Relaxed surfaces of ScVSi (P4/nmm)

Miller indices refer to the conventional cell with roughly a = 3.7 Å, c = 7.2 Å. A slab's termination, or an adsorbate's site, needn't be the most stable one. Unless it was free, the lattice is the bulk crystal's, which may come from another functional.

A (001) slab (4 Sc, 4 Si and 4 V atoms, net moment 1.4 μB), relaxed in r2SCAN:
12
Lattice="3.722 0 0 0 3.722 0 0 0 27.1087" pbc="T T F"
Sc 0.931 0.931 7.569
Si 2.792 2.792 8.228
V 2.792 0.931 9.953
V 0.931 2.792 9.953
Si 0.931 0.931 11.693
Sc 2.792 2.792 12.509
Sc 0.931 0.931 14.6
Si 2.792 2.792 15.415
V 2.792 0.931 17.156
V 0.931 2.792 17.156
Si 0.931 0.931 18.88
Sc 2.792 2.792 19.54
